Relaxed crystal structures

Zn3Ti2O7 (Cmc21), relaxed in HSE06:
{"group": "Cmc2_1", "cell": {"a": 18.078, "b": 5.169, "c": 5.229}, "sites": [["Zn", "4a", 0, 0.2453, 0], ["Zn", "8b", 0.1987, 0.2732, 0.0736], ["Ti", "8b", 0.1035, 0.2523, 0.5403], ["O", "4a", 0, 0.1328, 0.58], ["O", "8b", 0.0783, 0.4312, 0.2028], ["O", "8b", 0.129, 0.077, 0.8396], ["O", "8b", 0.2041, 0.356, 0.4557]]}

Zn3Zr2O7 (Cmc21), relaxed in HSE06:
{"group": "Cmc2_1", "cell": {"a": 19.041, "b": 5.381, "c": 5.371}, "sites": [["Zn", "4a", 0, 0.2528, 0], ["Zn", "8b", 0.2055, 0.2874, 0.0528], ["Zr", "8b", 0.1034, 0.2414, 0.5236], ["O", "4a", 0, 0.1139, 0.6168], ["O", "8b", 0.0742, 0.4247, 0.2], ["O", "8b", 0.1347, 0.0937, 0.8608], ["O", "8b", 0.206, 0.3614, 0.4271]]}

Cd3Ti2O7 (Cmc21), relaxed in HSE06:
{"group": "Cmc2_1", "cell": {"a": 19.005, "b": 5.371, "c": 5.474}, "sites": [["Cd", "4a", 0, 0.2512, 0], ["Cd", "8b", 0.1927, 0.2529, 0.0811], ["Ti", "8b", 0.1002, 0.2555, 0.5505], ["O", "4a", 0, 0.1589, 0.5544], ["O", "8b", 0.0803, 0.4544, 0.2301], ["O", "8b", 0.1188, 0.0547, 0.8245], ["O", "8b", 0.1976, 0.3361, 0.4908]]}

Zn3Hf2O7 (Cmc21), relaxed in HSE06:
{"group": "Cmc2_1", "cell": {"a": 18.953, "b": 5.367, "c": 5.372}, "sites": [["Zn", "4a", 0, 0.2523, 0], ["Zn", "8b", 0.2049, 0.2854, 0.0545], ["Hf", "8b", 0.1034, 0.2425, 0.5239], ["O", "4a", 0, 0.1153, 0.6103], ["O", "8b", 0.0746, 0.4246, 0.1995], ["O", "8b", 0.1342, 0.0915, 0.8589], ["O", "8b", 0.2059, 0.362, 0.4297]]}

Cd3Zr2O7 (Cmc21), relaxed in HSE06:
{"group": "Cmc2_1", "cell": {"a": 19.75, "b": 5.581, "c": 5.677}, "sites": [["Cd", "4a", 0, 0.2601, 0], ["Cd", "8b", 0.1972, 0.2639, 0.0876], ["Zr", "8b", 0.1014, 0.2468, 0.5423], ["O", "4a", 0, 0.1356, 0.5929], ["O", "8b", 0.0775, 0.4407, 0.2346], ["O", "8b", 0.1251, 0.0673, 0.8543], ["O", "8b", 0.2013, 0.3506, 0.4805]]}
